Relaxed crystal structures

BaCrF7 (P21/c), relaxed in r2SCAN:
{"group": "P2_1/c", "cell": {"a": 5.325, "b": 9.779, "c": 9.824, "beta": 93.7}, "sites": [["Ba", "4e", 0.2463, 0.2092, 0.0018], ["Cr", "4e", 0.3172, 0.605, 0.1927], ["F", "4e", 0.0446, 0.6876, 0.2493], ["F", "4e", 0.0986, 0.5327, 0.5817], ["F", "4e", 0.1553, 0.0456, 0.6396], ["F", "4e", 0.2462, 0.6891, 0.0284], ["F", "4e", 0.3961, 0.5341, 0.3599], ["F", "4e", 0.4032, 0.043, 0.3715], ["F", "4e", 0.5056, 0.7447, 0.7461]]}

BaCrF7 (P21/c), relaxed in r2SCAN:
{"group": "P2_1/c", "cell": {"a": 4.821, "b": 9.525, "c": 12.774, "beta": 105.81}, "sites": [["Ba", "4e", 0.7482, 0.1795, -0.0081], ["Cr", "4e", 0.1445, 0.0126, 0.3128], ["F", "4e", 0.2528, 0.0914, -0.0013], ["F", "4e", 0.4009, 0.1457, 0.3204], ["F", "4e", 0.4027, 0.9143, 0.4129], ["F", "4e", 0.2598, 0.9245, 0.21], ["F", "4e", -0.1028, 0.8801, 0.314], ["F", "4e", 0.0334, 0.1052, 0.4153], ["F", "4e", -0.1168, 0.104, 0.2097]]}

Ag5Cr2F12 (C2/m), relaxed in r2SCAN:
{"group": "C2/m", "cell": {"a": 12.908, "b": 5.993, "c": 7.416, "beta": 108.69}, "sites": [["Ag", "2a", 0, 0, 0], ["Ag", "4i", 0.3014, 0, 0.6883], ["Ag", "4i", 0.288, 0, 0.1038], ["Cr", "4h", 0, 0.2507, 0.5], ["F", "4i", -0.0052, 0, 0.3327], ["F", "4i", 0.5048, 0, 0.672], ["F", "8j", 0.131, 0.2362, 0.0571], ["F", "8j", 0.1527, 0.2604, 0.5734]]}

Ag5Cr2F12 (P-1), relaxed in r2SCAN:
{"group": "P-1", "cell": {"a": 5.549, "b": 5.757, "c": 8.403, "alpha": 91.44, "beta": 91.62, "gamma": 89.05}, "sites": [["Cr", "1a", 0, 0, 0], ["Cr", "1h", 0.5, 0.5, 0.5], ["Ag", "1b", 0, 0, 0.5], ["Ag", "2i", 0.5197, 0.9221, 0.2178], ["Ag", "2i", 0.0438, 0.5534, 0.7759], ["F", "2i", 0.0878, 0.0311, 0.2184], ["F", "2i", 0.7201, 0.1778, 0.0385], ["F", "2i", 0.1691, 0.2699, 0.9613], ["F", "2i", 0.6671, 0.4186, 0.6879], ["F", "2i", 0.2399, 0.3202, 0.5656], ["F", "2i", 0.645, 0.238, 0.3972]]}

GdSnTe (P4/nmm), relaxed in r2SCAN:
{"group": "P4/nmm", "origin": 2, "cell": {"a": 4.238, "c": 9.64}, "sites": [["Gd", "2c", 0.25, 0.25, 0.2807], ["Sn", "2a", 0.75, 0.25, 0], ["Te", "2c", 0.25, 0.25, 0.6231]]}

TbSnTe (P4/nmm), relaxed in r2SCAN:
{"group": "P4/nmm", "origin": 2, "cell": {"a": 4.214, "c": 9.555}, "sites": [["Tb", "2c", 0.25, 0.25, 0.2794], ["Sn", "2a", 0.75, 0.25, 0], ["Te", "2c", 0.25, 0.25, 0.623]]}
